Relaxed surfaces of La3Co2Ga3 (C2/m)

Miller indices refer to the conventional cell with roughly a = 15.9 Å, b = 4.3 Å, c = 4.9 Å, beta = 100.1°. A slab's termination, or an adsorbate's site, needn't be the most stable one. Unless it was free, the lattice is the bulk crystal's, which may come from another functional.

A (100) slab (4 Co, 6 Ga and 6 La atoms), relaxed in PBEsol with the first 5 atoms held:
16
Lattice="4.3524 0 0 0 4.9145 0 0 0 29.0416" pbc="T T F"
La 0 2.363 13.383
Ga 2.176 4.82 13.383
Ga 2.176 2.235 15.658
La 0 4.73 15.937
Co 0 2.194 16.684
Ga 0 3.802 7.928
La 2.176 1.307 8.012
Co 2.176 3.648 8.871
Co 0 2.516 9.975
La 0 0.011 10.877
Ga 2.176 2.488 11.035
Co 2.176 1.309 17.945
La 2.176 3.78 18.547
Ga 0 1.357 19.036
Ga 0 3.71 20.921
La 2.176 1.293 21.217

A (001) slab (12 Co, 18 Ga and 18 La atoms), relaxed in PBEsol:
48
Lattice="8.2343 0 0 -2.3006 8.3954 0 0 0 30.1919" pbc="T T F"
Ga 6.166 6.198 8.031
La 4.447 3.512 8.328
La 3.3 7.614 8.318
La 0.785 0.217 9.91
La -0.364 4.409 9.936
Co 2.77 5.277 10.047
Co 3.899 1.061 10.051
Ga 2.327 2.899 10.298
Ga 1.137 7.075 10.258
Ga 6.24 1.708 10.382
Ga 5.115 5.913 10.465
Co 4.654 3.515 10.723
Co 3.48 7.737 10.718
La 3.464 0.936 12.45
Ga 0.484 2.395 12.528
La 2.35 5.169 12.456
Ga -0.725 6.563 12.51
La 5.736 3.81 12.933
La 4.585 8.044 12.926
Co 4.68 1.283 14.803
Co 3.533 5.48 14.791
Ga 1.991 7.315 14.935
Ga 3.135 3.115 14.962
La 1.523 0.417 15.096
La 0.373 4.615 15.096
Ga 5.845 6.115 15.23
Ga 6.989 1.915 15.257
Co 5.447 3.75 15.401
Co 4.299 7.947 15.389
La 4.394 1.186 17.266
La 3.244 5.42 17.259
Ga 1.471 2.667 17.682
La 6.63 4.061 17.736
Ga 0.261 6.835 17.663
La 5.516 8.294 17.742
Co 5.5 1.493 19.474
Co 4.326 5.715 19.469
Ga 3.864 3.317 19.727
Ga 2.74 7.523 19.81
Ga -0.391 2.155 19.934
Ga -1.581 6.331 19.894
Co 6.21 3.953 20.145
Co 5.081 8.169 20.141
La 2.261 0.618 20.282
La 1.109 4.821 20.256
La 5.68 1.616 21.874
La 4.533 5.718 21.864
Ga 2.813 3.032 22.161

A (20-1) slab (6 Co, 9 Ga and 9 La atoms), relaxed in PBEsol with the first 8 atoms held:
24
Lattice="4.3524 0 0 2.1762 8.6417 0 0 0 27.9412" pbc="T T F"
La 2.176 6.572 12.278
La 2.176 3.259 13.349
Ga 4.352 8.582 13.351
Co 4.352 0.854 13.82
Ga 4.352 5.538 14.506
Co 2.176 1.58 15.193
Ga 4.352 2.493 15.662
La 2.176 7.817 15.664
La 4.352 0.158 7.959
La 2.176 5.086 8.827
Ga 2.176 1.985 8.945
Co 4.352 2.788 9.464
Ga 4.352 7.438 9.822
Co 2.176 3.664 10.701
La 4.352 1.117 11.209
Ga 4.352 4.57 11.181
La 2.176 4.503 16.581
Ga 4.352 6.404 17.755
La 2.176 1.344 18.019
Co 2.176 7.289 18.175
Ga 4.352 3.677 18.755
Co 4.352 8.124 19.425
Ga 4.352 0.289 20.075
La 2.176 5.881 20.076
